Relaxed surfaces of TaNbCa2N4 (P2/m)

Miller indices refer to the conventional cell with roughly a = 5.5 Å, b = 3.2 Å, c = 5.8 Å, beta = 108.2°. A slab's termination, or an adsorbate's site, needn't be the most stable one. Unless it was free, the lattice is the bulk crystal's, which may come from another functional.

A (10-1) slab (6 Ca, 12 N, 3 Nb and 3 Ta atoms), relaxed in r2SCAN with the first 8 atoms held:
24
Lattice="3.1673 0 0 0 6.6459 0 0 0 26.7027" pbc="T T F"
N 1.584 5.093 12.094
Ca 0 0.295 12.188
Ta 0 3.618 12.188
N 1.584 2.142 12.282
N 0 3.612 14.352
Nb 1.584 2.104 14.48
Ca 1.584 5.427 14.48
N 0 0.596 14.608
N 1.584 1.387 7.523
Ca 0 3.376 7.469
N 1.584 5.213 7.632
Ta 0 0.021 7.814
N 0 0.012 9.757
Ca 1.584 1.865 9.919
N 0 3.592 9.944
Nb 1.584 5.034 9.929
Ta 0 0.703 16.726
Ca 0 3.866 16.735
N 1.584 2.105 16.767
N 1.584 5.754 16.878
Nb 1.584 5.71 18.841
N 0 0.539 18.982
N 0 4.325 19.129
Ca 1.584 2.373 19.207

A (111) slab (10 Ca, 20 N, 5 Nb and 5 Ta atoms), relaxed in r2SCAN:
40
Lattice="6.3417 0 0 -0.0045 6.6434 0 0 0 24.4294" pbc="T T F"
Ca 3.166 6.369 7.48
Ca 6.332 6.368 7.516
N 1.595 4.408 7.56
N 4.734 4.424 7.588
N 1.595 1.573 7.734
N 4.739 1.588 7.685
Ta 3.169 3.037 7.859
Nb 6.329 3.021 7.872
N 0.008 2.99 9.801
N 3.15 2.992 9.798
N 3.137 6.614 9.906
Ta 1.601 1.375 10.012
Nb 4.736 1.381 10.04
Ca 1.581 4.873 9.966
Ca 4.747 4.893 9.978
N 0.02 6.619 9.951
N 1.559 1.535 12.083
N 4.78 1.531 12.12
Ta 0 0 12.215
Nb 3.171 0 12.215
Ca -0.002 3.322 12.215
Ca 3.169 3.322 12.215
N 1.557 5.112 12.309
N 4.778 5.108 12.346
Nb 1.601 5.263 14.389
Ta 4.736 5.268 14.418
N 3.2 0.03 14.523
N 6.317 0.025 14.478
Ca 1.59 1.751 14.451
Ca 4.757 1.771 14.464
N 3.187 3.651 14.631
N 6.329 3.654 14.629
Nb 0.008 3.623 16.557
Ta 3.168 3.606 16.571
N 1.598 5.055 16.745
N 4.742 5.07 16.695
N 1.603 2.219 16.842
Ca 0.005 0.275 16.914
Ca 3.171 0.274 16.949
N 4.742 2.235 16.869
